Relaxed point defects in SiSTe (I212121)

Each is one defect in a periodic cell, named by the atoms that it adds and removes. Nearby atoms may have rearranged, and its site needn't be the most stable one. Unless it was free, the lattice is the bulk crystal's, which may come from another functional.

Te in place of one Si atom (S16Si15Te17, charge +1, atomic moments summing to 0.6 μB), loosely relaxed in r2SCAN+rVV10:
48
Lattice="0 11.3888 0 12.4088 0 0 6.2044 5.6944 -9.4282" pbc="T T T"
Te 13.993 11.324 -9.402
Te 10.83 14.296 -9.414
Te 7.762 16.926 -9.372
Te 10.797 8.644 -9.327
Si 12.41 12.815 -8.161
Si 12.425 7.166 -8.121
Si 6.252 12.757 -8.149
Te 6.095 7.115 -7.762
S 16.995 4.856 -7.306
S 7.668 9.021 -7.114
S 11.205 11.397 -7.059
S 13.642 14.255 -7.123
S 11.239 5.721 -7.042
S 13.646 8.57 -7.028
S 4.976 11.445 -7.047
S 7.436 14.133 -7.036
Si 6.013 4.005 -6.006
Si 12.447 4.27 -6.004
Si 12.436 10.002 -5.959
Si 6.312 10.136 -5.947
Te 7.514 5.749 -4.872
Te 10.819 14.18 -4.78
Te 14.041 5.711 -4.714
Te 4.802 8.537 -4.683
Te 10.883 8.513 -4.66
Te 14.007 11.518 -4.739
Te 7.765 11.601 -4.562
Te 4.753 13.966 -4.399
Si 9.198 4.297 -3.604
Si 3.145 10.013 -3.472
Si 3.131 4.186 -3.384
Si 9.319 10.025 -3.414
S 10.426 5.672 -2.492
S 1.916 8.561 -2.457
S 8.054 2.945 -2.389
S 4.329 5.684 -2.367
S 8.085 8.573 -2.363
S 1.87 2.824 -2.262
S 10.523 11.45 -2.312
S 4.305 11.377 -2.235
Si 9.294 1.525 -1.298
Si 3.114 7.146 -1.349
Si 9.263 7.101 -1.344
Si 3.091 1.416 -1.177
Te 11.074 8.542 -0.255
Te 1.494 5.645 -0.175
Te 10.887 3.064 -0.134
Te 7.766 11.395 -0.014

Si in place of one S atom (S15Si17Te16, charge -2), relaxed in r2SCAN+rVV10:
48
Lattice="0 11.3888 0 12.4088 0 0 6.2044 5.6944 -9.4282" pbc="T T T"
Te 17.086 8.683 -9.423
Te 7.751 11.293 -9.362
Te 10.799 14.321 -9.236
Si 12.458 7.119 -8.209
Si 6.19 7.171 -8.155
Si 6.18 12.809 -8.129
Si 12.434 12.817 -8.03
S 13.784 8.623 -7.332
S 4.993 5.716 -7.081
Si 10.922 5.845 -7.103
S 7.409 14.254 -7.085
S 7.386 8.567 -7.028
S 11.239 11.305 -7.035
S 4.956 11.42 -7.019
S 13.635 14.215 -6.936
Si 12.411 9.689 -6.108
Si 6.206 4.29 -6.001
Si 12.349 4.356 -5.993
Si 6.197 10.011 -5.933
Te 10.728 7.942 -5.34
Te 7.731 5.752 -4.671
Te 13.946 5.775 -4.658
Te 4.612 8.479 -4.713
Te 4.669 14.206 -4.696
Te 10.953 2.786 -4.571
Te 13.723 11.236 -4.595
Te 7.718 11.446 -4.634
Si 9.56 9.921 -3.619
Si 3.124 4.332 -3.421
Si 9.328 4.253 -3.409
Si 3.053 9.916 -3.388
S 8.171 8.594 -2.456
S 1.909 2.86 -2.4
S 4.283 11.372 -2.388
S 8.102 2.875 -2.306
S 4.34 5.746 -2.306
S 10.511 5.711 -2.329
S 10.543 11.427 -2.347
S 1.886 8.519 -2.229
Si 9.352 1.432 -1.263
Si 3.137 1.467 -1.298
Si 9.282 7.183 -1.334
Si 3.125 7.107 -1.168
Te 4.813 2.94 -0.239
Te 1.545 0.006 -0.009
Te 7.753 5.712 -0.003
Te 10.864 8.613 -0.01
Te 7.815 11.327 -0.018

Si in place of one S atom (S15Si17Te16, charge -1, atomic moments summing to 0.4 μB), loosely relaxed in r2SCAN+rVV10:
48
Lattice="0 11.3888 0 12.4088 0 0 6.2044 5.6944 -9.4282" pbc="T T T"
Te 7.788 11.314 -9.39
Te 10.858 14.333 -9.37
Te 14.007 17.019 -9.381
Si 6.223 7.112 -8.153
Si 6.198 12.799 -8.154
Si 12.393 7.116 -8.138
Si 12.449 12.831 -8.121
S 13.689 8.615 -7.178
S 4.996 5.694 -7.081
S 7.41 8.548 -7.054
S 4.97 11.386 -7.071
S 11.223 11.386 -7.078
S 7.408 14.237 -7.083
Si 10.848 5.84 -6.968
S 13.65 14.205 -7.019
Si 6.192 4.261 -5.993
Si 12.337 4.296 -6.04
Si 12.439 9.917 -6.047
Si 6.19 9.972 -5.984
Te 10.808 8.393 -4.869
Te 13.936 5.738 -4.718
Te 4.636 8.478 -4.709
Te 13.887 11.412 -4.652
Te 7.745 11.451 -4.711
Te 4.632 14.179 -4.716
Te 7.697 5.71 -4.637
Te 10.948 14.128 -4.594
Si 9.34 9.937 -3.493
Si 9.329 4.211 -3.434
Si 3.103 4.317 -3.434
Si 3.08 9.952 -3.412
S 1.903 2.863 -2.371
S 4.329 5.747 -2.35
S 10.52 5.692 -2.379
S 8.097 8.537 -2.406
S 10.559 11.327 -2.387
S 4.316 11.38 -2.376
S 8.119 2.815 -2.321
S 1.871 8.542 -2.307
Si 9.34 1.358 -1.285
Si 3.15 1.47 -1.293
Si 9.307 7.124 -1.32
Si 3.115 7.139 -1.242
Te 4.812 2.945 -0.207
Te 10.898 2.889 -0.041
Te 7.762 5.653 -0.022
Te 10.865 8.595 -0.019
Te 1.59 11.354 -0.006

Si in place of one Te atom (S16Si17Te15, charge -2), loosely relaxed in r2SCAN+rVV10:
48
Lattice="0 11.3888 0 12.4088 0 0 6.2044 5.6944 -9.4282" pbc="T T T"
Te 13.953 11.341 -9.425
Te 17.055 14.284 -9.374
Te 14.028 17.004 -9.378
Te 10.709 8.69 -9.314
Si 6.415 12.618 -8.344
Si 12.386 7.146 -8.213
Si 12.372 12.836 -8.176
Si 6.222 7.129 -8.144
S 4.993 5.723 -7.066
S 11.19 5.707 -7.111
S 13.61 8.554 -7.101
S 5.041 11.42 -7.081
S 7.411 14.232 -7.143
S 13.592 14.245 -7.072
S 7.416 8.529 -7.029
S 11.214 11.392 -7.041
Si 6.21 4.228 -6.054
Si 12.394 4.302 -6.009
Si 6.201 10.001 -6.007
Si 12.437 9.971 -5.979
Te 7.801 11.484 -4.751
Te 4.603 14.165 -4.78
Te 7.681 5.734 -4.671
Te 13.921 5.782 -4.713
Te 10.894 8.462 -4.691
Te 14.011 11.455 -4.73
Te 10.835 14.194 -4.723
Te 4.71 8.509 -4.641
Si 9.318 9.974 -3.456
Si 3.111 4.302 -3.449
Si 9.281 4.279 -3.425
Si 3.111 9.96 -3.368
S 1.882 2.85 -2.411
S 4.266 5.741 -2.394
S 10.501 5.695 -2.354
S 8.111 8.542 -2.386
S 10.537 11.394 -2.376
S 8.1 2.831 -2.322
S 1.902 8.558 -2.309
S 4.323 11.438 -2.319
Si 9.348 1.418 -1.259
Si 3.074 1.466 -1.269
Si 9.328 7.154 -1.251
Si 2.895 6.926 -1.126
Te 10.93 2.94 -0.059
Si 1.492 5.478 -0.096
Te 4.592 8.557 -0.022
Te 1.544 11.319 -0.004

Si in place of one Te atom (S16Si17Te15, charge -1, atomic moments summing to 0.3 μB), loosely relaxed in r2SCAN+rVV10:
48
Lattice="0 11.3888 0 12.4088 0 0 6.2044 5.6944 -9.4282" pbc="T T T"
Te 10.804 8.65 -9.393
Te 10.775 14.254 -9.418
Te 17.083 14.259 -9.41
Te 13.969 17.026 -9.424
Si 6.357 12.686 -8.283
Si 6.216 7.132 -8.157
Si 12.392 7.136 -8.176
Si 12.38 12.821 -8.177
S 4.997 5.708 -7.086
S 11.185 5.704 -7.093
S 7.417 8.539 -7.051
S 13.618 8.544 -7.087
S 5.034 11.427 -7.054
S 11.208 11.383 -7.056
S 7.413 14.244 -7.123
S 13.597 14.246 -7.093
Si 6.205 4.244 -6.032
Si 12.396 4.283 -6.006
Si 6.205 9.986 -5.995
Si 12.426 9.964 -5.982
Te 4.62 14.162 -4.761
Te 7.715 5.746 -4.699
Te 13.924 5.774 -4.705
Te 4.692 8.489 -4.667
Te 10.889 8.47 -4.686
Te 13.984 11.448 -4.724
Te 7.78 11.477 -4.729
Te 10.841 14.174 -4.731
Si 3.111 4.288 -3.452
Si 9.295 4.273 -3.445
Si 3.107 9.953 -3.401
Si 9.319 9.976 -3.442
S 1.89 2.85 -2.389
S 4.268 5.742 -2.395
S 10.501 5.697 -2.361
S 8.106 8.553 -2.362
S 10.531 11.4 -2.354
S 8.102 2.845 -2.344
S 1.882 8.562 -2.328
S 4.317 11.412 -2.34
Si 3.092 1.446 -1.279
Si 9.329 1.435 -1.264
Si 9.313 7.134 -1.26
Si 2.933 6.995 -1.177
Te 10.877 2.951 -0.013
Si 1.557 5.526 0
Te 7.745 5.62 -0.005
Te 1.554 11.323 -0.004
